Relaxed point defects in AgPS (Pnma)

Each is one defect in a periodic cell, named by the atoms that it adds and removes. Nearby atoms may have rearranged, and its site needn't be the most stable one. Unless it was free, the lattice is the bulk crystal's, which may come from another functional.

One interstitial Br atom (Ag24BrP24S24, charge -1), loosely relaxed in r2SCAN:
73
Lattice="0 0 -11.7556 -11.9916 0 0 0 10.6242 -5.8778" pbc="T T T"
S -1.761 7.908 -16.118
S -7.8 8.008 -16.069
P -11.827 8.032 -15.362
Ag -4.205 8.124 -15.224
Ag -7.665 9.97 -14.315
Ag -7.632 6.237 -14.2
P -11.889 6.223 -14.017
P -11.723 9.701 -13.674
S -4.058 6.245 -13.306
S -4.167 9.766 -13.26
S -9.992 6.079 -13.216
S -10.227 2.609 -13.143
S -9.791 9.626 -12.972
P -6.085 2.704 -12.572
Ag -1.907 3.488 -12.561
P -5.966 6.223 -12.503
P -6.061 9.761 -12.495
Ag -1.644 6.276 -12.345
Ag -1.707 9.613 -12.246
Br -1.581 0.882 -12.079
Ag -10.805 0.816 -11.261
Ag -10.101 7.699 -11.252
Ag -10.193 4.353 -11.243
P -6.067 0.924 -11.113
P -5.952 4.43 -11.051
P -5.969 7.995 -11.028
S -8.029 0.912 -10.443
S -1.841 7.831 -10.389
S -1.795 4.289 -10.208
S -7.829 4.404 -10.192
S -7.829 7.931 -10.144
P -11.878 7.857 -9.678
Ag -4.379 1.09 -9.469
P -11.846 4.358 -9.5
Ag -4.212 7.963 -9.394
Ag -4.252 4.37 -9.345
P -11.988 0.849 -9.157
S -1.979 0.571 -8.887
Ag -7.688 2.444 -8.378
Ag -7.656 6.118 -8.297
Ag -7.87 9.717 -8.259
P -0.063 9.601 -8.223
P -11.907 6.19 -8.135
P -11.803 2.726 -7.88
S -4.061 6.173 -7.453
S -4.199 9.714 -7.525
S -4.131 2.636 -7.395
S -10.012 6.287 -7.319
S -10.216 9.758 -7.29
S -9.894 2.7 -7.104
P -6.067 9.719 -6.677
P -6.032 2.652 -6.605
P -5.96 6.194 -6.63
Ag -1.888 8.892 -6.648
Ag -1.659 6.08 -6.454
Ag -1.73 2.707 -6.42
Ag -10.105 4.634 -5.389
Ag -10.166 8.042 -5.35
Ag -10.229 0.839 -5.303
P -5.947 4.444 -5.153
P -5.922 8.008 -5.169
P -5.998 0.9 -5.109
S -1.92 0.848 -4.586
S -1.832 4.43 -4.523
S -7.882 0.899 -4.259
S -7.824 4.466 -4.298
P -11.876 4.525 -3.808
P -0.054 0.877 -3.726
Ag -4.207 0.901 -3.511
Ag -4.207 4.554 -3.505
Ag -7.899 2.665 -2.38
P -0.057 2.806 -2.34
S -4.222 2.702 -1.676

One interstitial Br atom (Ag24BrP24S24, charge +1), loosely relaxed in r2SCAN:
73
Lattice="0 0 -11.7556 -11.9916 0 0 0 10.6242 -5.8778" pbc="T T T"
S -7.91 8.066 -16.125
P -11.972 7.96 -15.452
Ag -4.261 7.918 -15.284
Ag -7.751 6.283 -14.201
Ag -7.706 9.668 -14.167
P -0.037 6.22 -13.97
P -11.854 9.762 -13.943
S -4.12 6.121 -13.367
S -10.119 6.264 -13.185
S -10.153 2.733 -13.128
S -4.054 9.439 -13.135
S -9.991 9.766 -13.066
P -6.097 2.834 -12.715
P -6.009 6.254 -12.546
P -5.992 9.759 -12.493
Ag -1.791 2.608 -12.266
Ag -1.779 6.163 -12.304
Ag -1.527 9.687 -12.219
Ag -10.302 0.874 -11.365
P -6.425 0.933 -11.447
Ag -10.255 4.56 -11.248
Ag -10.321 7.938 -11.229
P -6.017 4.49 -11.082
P -6.038 8.018 -11.046
S -1.876 4.381 -10.378
S -1.909 7.93 -10.397
S -8.031 0.918 -10.279
S -7.947 7.871 -10.28
S -1.705 0.892 -10.228
S -7.899 4.398 -10.246
Br -4.7 0.944 -10.128
P -11.964 4.456 -9.572
P -11.782 0.892 -9.516
P -0.026 7.968 -9.549
Ag -4.269 4.574 -9.407
Ag -4.27 8.093 -9.427
Ag -7.844 9.605 -8.44
Ag -7.652 2.701 -8.331
Ag -7.78 6.14 -8.31
P -11.835 2.679 -8.079
P -0.047 6.214 -8.079
P -0.041 9.774 -8.095
Ag -2.954 0.902 -7.98
S -4.138 6.329 -7.504
S -4.137 9.783 -7.452
S -4.037 2.999 -7.252
S -10.139 6.2 -7.276
S -10.127 9.729 -7.294
S -9.957 2.703 -7.233
P -6.08 9.629 -6.819
P -6.022 6.196 -6.67
P -5.977 2.685 -6.615
Ag -1.504 2.73 -6.356
Ag -1.802 6.233 -6.431
Ag -1.731 9.865 -6.36
Ag -10.318 4.431 -5.351
Ag -10.271 7.935 -5.38
Ag -10.214 0.943 -5.314
P -5.94 0.921 -5.16
P -6.035 4.456 -5.17
P -6.022 7.989 -5.192
S -1.868 0.887 -4.529
S -1.907 4.451 -4.524
S -1.878 8.011 -4.517
S -7.946 4.595 -4.409
S -7.836 0.92 -4.33
P -11.976 0.901 -3.677
P -0.025 4.436 -3.671
Ag -4.27 4.45 -3.552
Ag -4.211 0.897 -3.512
Ag -7.894 2.827 -2.56
P -0.051 2.672 -2.204
S -4.166 2.654 -1.623

One interstitial Br atom (Ag24BrP24S24, atomic moments summing to 0.5 μB), loosely relaxed in r2SCAN:
73
Lattice="0 0 -11.7556 -11.9916 0 0 0 10.6242 -5.8778" pbc="T T T"
S -7.868 8.052 -16.121
P -11.957 7.97 -15.451
Ag -4.243 7.863 -15.271
Ag -7.734 6.31 -14.19
Ag -7.665 9.759 -14.23
P -0.024 6.225 -13.971
P -11.854 9.773 -13.949
S -4.114 6.128 -13.341
S -10.113 6.255 -13.173
S -10.152 2.731 -13.141
S -4.075 9.462 -13.141
S -9.98 9.772 -13.091
P -6.095 3 -12.616
P -6.001 6.35 -12.52
P -6.011 9.804 -12.489
Ag -1.815 2.624 -12.286
Ag -1.768 6.187 -12.306
Ag -1.557 9.74 -12.24
P -6.502 0.915 -11.628
Ag -10.299 0.885 -11.364
Ag -10.215 4.541 -11.229
Ag -10.327 7.969 -11.239
P -5.975 4.618 -11.076
P -6.028 8.082 -11.055
S -1.86 4.392 -10.383
S -1.914 7.949 -10.407
S -8.04 0.91 -10.319
S -1.73 0.898 -10.251
S -7.944 7.845 -10.316
Br -4.781 0.909 -10.221
S -7.859 4.39 -10.235
P -11.953 4.458 -9.57
P -0.033 7.982 -9.556
P -11.808 0.897 -9.537
Ag -4.239 4.608 -9.395
Ag -4.285 8.107 -9.407
Ag -7.637 2.63 -8.364
Ag -7.826 9.499 -8.402
Ag -7.752 6.126 -8.314
Ag -3.009 0.918 -8.069
P -11.846 2.676 -8.079
P -0.032 6.222 -8.084
P -0.048 9.776 -8.09
S -4.133 6.329 -7.473
S -4.164 9.769 -7.444
S -4.073 2.987 -7.254
S -10.125 6.209 -7.279
S -10.136 9.732 -7.294
S -9.965 2.694 -7.236
P -6.087 9.447 -6.736
P -6.007 2.639 -6.599
P -6.018 6.09 -6.643
Ag -1.541 2.704 -6.368
Ag -1.789 6.248 -6.434
Ag -1.788 9.843 -6.394
Ag -10.308 4.429 -5.357
Ag -10.227 7.925 -5.362
Ag -10.177 0.921 -5.288
P -6.027 4.376 -5.167
P -5.98 7.832 -5.199
P -5.938 0.917 -5.135
S -1.893 0.896 -4.504
S -1.905 4.458 -4.535
S -1.862 8.019 -4.513
S -7.937 4.599 -4.416
S -7.819 0.904 -4.255
P -11.988 0.904 -3.68
P -0.024 4.439 -3.68
Ag -4.273 4.411 -3.532
Ag -4.258 0.919 -3.439
Ag -7.853 2.894 -2.516
P -0.052 2.677 -2.205
S -4.179 2.691 -1.588
